Relaxed surfaces of Li6PbZnF12 (R-3)

Miller indices refer to the conventional cell with roughly a = 8.8 Å, c = 10.0 Å. A slab's termination, or an adsorbate's site, needn't be the most stable one. Unless it was free, the lattice is the bulk crystal's, which may come from another functional.

A (10-11) slab (24 F, 12 Li, 2 Pb and 2 Zn atoms), relaxed in r2SCAN+rVV10 with the first 16 atoms held:
40
Lattice="6.0621 0 0 -0.3585 6.0515 0 0 0 25.9084" pbc="T T F"
Li 1.671 4.615 10.865
F 5.702 4.787 10.957
F 2.585 0.234 11.548
F 3.831 2.662 11.62
Li 4.508 0.848 11.892
Zn 1.956 2.075 12.103
Li 5.465 3.302 12.315
F 0.081 1.488 12.586
F 1.327 3.916 12.659
F 3.913 5.415 13.249
Li 1.882 5.586 13.341
F 2.431 1.473 13.976
F 5.174 3.084 14.323
Li 0.58 1.708 14.561
F 0.422 5.737 14.738
Pb 4.628 4.91 15.123
F 4.02 5.761 7.291
Li 2.705 0.406 7.538
F 2.629 2.069 8.017
F 5.581 3.386 8.331
F 1.026 0.084 8.426
Li 0.929 2.165 8.669
Pb 4.962 5.21 9.044
F 3.111 4.448 9.553
Li 3.323 2.468 9.67
F 4.802 0.998 9.855
F 1.434 2.7 10.306
F 2.789 4.098 15.598
Li 2.942 2.113 15.672
F 4.378 0.691 15.891
F 1.125 2.189 16.24
F 5.355 4.383 16.997
Li 1.374 4.227 17.292
Li 4.083 0.541 17.801
F 3.374 2.285 17.754
F 2.021 5.869 17.884
Zn 1.437 1.49 18.072
Li 5.137 2.843 18.287
F 5.663 0.981 18.486
F 0.878 3.217 18.753

A (01-12) slab (36 F, 18 Li, 3 Pb and 3 Zn atoms), relaxed in r2SCAN+rVV10 with the first 20 atoms held:
60
Lattice="6.0621 0 0 0 8.8229 0 0 0 26.3728" pbc="T T F"
F 5.174 8.039 11.352
F 2.226 3.45 11.521
Li 2.973 6.361 11.646
F 3.913 1.65 12.166
Li 4.15 3.662 12.192
F 1.122 6.132 12.233
Li 1.882 1.712 12.35
F 2.772 7.957 12.902
F 5.784 3.653 13.137
Pb 4.628 0 13.186
Zn 1.597 4.411 13.186
F 3.472 5.17 13.236
F 0.422 0.866 13.471
Li 1.313 7.111 14.023
F 2.072 2.691 14.139
Li 5.107 5.161 14.181
F 5.343 7.173 14.207
Li 0.221 2.462 14.727
F 0.968 5.373 14.852
F 4.083 0.784 15.02
F 4.868 3.095 7.295
F 2.602 7.848 7.5
Li 3.231 2.114 7.813
F 4.205 5.985 7.952
Li 4.424 7.939 8.125
F 1.49 1.753 8.23
Li 2.288 6.231 8.335
F 2.957 3.714 8.949
Pb 4.944 4.324 8.935
Zn 1.922 0.017 9.049
F 3.904 0.784 8.977
F 0.735 5.235 8.961
F 0.039 8.028 8.984
Li 1.583 2.709 9.927
Li 5.484 0.758 10.006
F 2.368 7.084 10.033
F 5.674 2.794 10.127
Li 0.485 6.822 10.586
F 1.317 0.936 10.74
F 4.573 5.255 10.769
F 4.684 3.568 15.604
F 1.877 7.887 15.633
Li 2.71 2.001 15.787
F 3.583 6.029 16.246
F 0.827 1.739 16.34
Li 1.612 6.114 16.446
Li 3.773 8.064 16.367
Zn 1.272 8.806 17.324
F 3.156 0.794 17.389
F 2.46 3.588 17.412
Pb 4.312 4.499 17.438
F 0.238 5.109 17.424
F 5.353 8.038 17.396
Li 0.907 2.592 18.038
F 1.704 7.07 18.143
Li 4.833 0.884 18.248
F 5.051 2.838 18.42
Li 6.025 6.708 18.56
F 0.592 0.975 18.873
F 4.388 5.728 19.078

A (11-20) slab (36 F, 18 Li, 3 Pb and 3 Zn atoms), relaxed in r2SCAN+rVV10:
60
Lattice="6.0621 0 0 -0.7169 8.2848 0 0 0 27.1417" pbc="T T F"
Li 3.776 6.993 7.415
F 4.828 3.189 7.535
F 2.036 7.1 7.522
F 2.088 1.543 8.258
Li 3.027 3.035 8.254
F 1.623 4.284 8.326
F 5.076 6.012 8.344
F 4.89 0.152 8.489
Li 0.382 1.037 8.728
Pb -0.287 4.204 9.054
Zn 2.166 8.193 9.1
F 3.87 3.86 9.919
F 0.116 2.406 10.039
Li 4.77 7.286 10.009
F 0.351 8.201 10.073
F 2.926 6.626 10.174
F 0.345 5.204 10.739
F 3.454 0.965 10.795
Li 2.391 4.981 10.881
Li 1.658 1.541 11.165
Li 4.106 2.603 11.538
F 2.238 3.208 11.826
Li 2.558 7.459 11.868
F 4.595 7.226 11.972
F 2.007 5.796 12.612
F 1.87 0.294 12.736
F 5.514 1.817 12.758
F 4.551 4.205 12.808
Li 0.119 5.143 12.826
Pb 0 0 13.571
Zn 2.673 4.142 13.571
Li 5.226 3.141 14.316
F 0.794 4.08 14.334
F -0.168 6.468 14.384
F 3.475 7.991 14.406
F 3.339 2.488 14.53
F 0.75 1.058 15.17
Li 2.787 0.826 15.274
F 3.107 5.077 15.316
Li 1.239 5.682 15.603
Li 3.687 6.743 15.976
Li 2.954 3.304 16.26
F 1.891 7.32 16.347
F 5 3.081 16.403
F 2.419 1.658 16.968
F 4.994 0.083 17.069
Li 0.575 0.999 17.133
F 5.23 5.879 17.103
F 1.475 4.425 17.222
Zn 3.179 0.092 18.042
Pb 5.632 4.081 18.087
Li 4.964 7.248 18.413
F 0.455 8.133 18.653
F 0.269 2.273 18.797
F 3.722 4.001 18.816
Li 2.318 5.25 18.888
F 3.257 6.742 18.883
F 3.309 1.185 19.62
F 0.517 5.095 19.607
Li 1.569 1.292 19.726

A (01-12) slab (60 F, 30 Li, 5 Pb and 5 Zn atoms), relaxed in r2SCAN+rVV10 with the first 38 atoms held:
100
Lattice="6.0621 0 0 0 8.8229 0 0 0 34.6576" pbc="T T F"
F 3.472 5.17 13.236
F 0.422 0.866 13.471
Li 1.313 7.111 14.023
F 2.072 2.691 14.139
Li 5.107 5.161 14.181
F 5.343 7.173 14.207
Li 0.221 2.462 14.727
F 0.968 5.373 14.852
F 4.083 0.784 15.02
F 4.815 3.627 15.495
F 1.868 7.861 15.664
Li 2.615 1.949 15.788
F 3.555 6.062 16.308
Li 3.791 8.073 16.335
F 0.764 1.72 16.376
Li 1.523 6.124 16.492
F 2.414 3.545 17.044
Zn 1.239 0 17.329
Pb 4.27 4.411 17.329
F 5.426 8.064 17.279
F 3.114 0.759 17.379
F 0.064 5.278 17.613
Li 0.954 2.699 18.165
Li 4.748 0.75 18.323
F 4.985 2.761 18.35
F 1.714 7.102 18.282
Li 5.925 6.873 18.869
F 0.61 0.962 18.994
F 3.724 5.195 19.163
F 4.457 8.039 19.637
F 1.509 3.45 19.806
Li 2.256 6.361 19.931
F 3.196 1.65 20.45
Li 3.433 3.662 20.477
F 0.405 6.132 20.518
Li 1.165 1.712 20.635
F 2.055 7.957 21.187
F 5.067 3.653 21.421
F 4.846 3.081 7.288
F 2.597 7.857 7.52
Li 3.211 2.109 7.835
F 4.191 5.977 7.954
Li 4.418 7.939 8.141
F 1.47 1.753 8.264
Li 2.281 6.237 8.343
Pb 4.951 4.316 8.92
F 0.745 5.211 8.907
F 3.895 0.784 8.993
F 2.97 3.691 8.987
F 0.032 8.02 9.002
Zn 1.916 0.014 9.077
Li 5.474 0.761 10.019
Li 1.579 2.704 9.967
F 5.665 2.8 10.143
F 2.351 7.072 10.051
Li 0.463 6.827 10.611
F 1.308 0.93 10.769
F 4.598 5.261 10.755
F 5.128 8.045 11.347
F 2.221 3.451 11.559
Li 2.969 6.355 11.667
Li 4.19 3.681 12.131
F 3.909 1.645 12.17
F 1.102 6.12 12.242
Li 1.896 1.709 12.389
F 2.776 7.947 12.921
F 5.781 3.654 13.142
Pb 4.629 0.002 13.191
Zn 1.597 4.41 13.203
Zn 0.88 4.413 21.455
F 2.758 5.168 21.516
Pb 3.911 8.821 21.466
F 5.763 0.876 21.737
Li 0.582 7.114 22.269
F 1.376 2.703 22.416
Li 4.349 5.142 22.527
F 4.631 7.178 22.487
Li 5.57 2.468 22.991
F 0.257 5.372 23.098
F 3.411 0.778 23.311
F 3.942 3.562 23.903
F 1.17 7.893 23.888
Li 2.015 1.996 24.047
F 2.874 6.023 24.514
F 0.126 1.751 24.607
Li 3.066 8.061 24.638
Li 0.898 6.119 24.691
Zn 0.561 8.809 25.581
F 2.445 0.803 25.656
Pb 3.588 4.507 25.737
F 5.57 5.132 25.671
F 4.644 8.039 25.665
F 1.733 3.612 25.75
Li 0.197 2.586 26.315
F 1.007 7.07 26.394
Li 4.122 0.884 26.517
F 4.348 2.846 26.704
Li 5.329 6.714 26.823
F 5.943 0.966 27.138
F 3.693 5.742 27.369
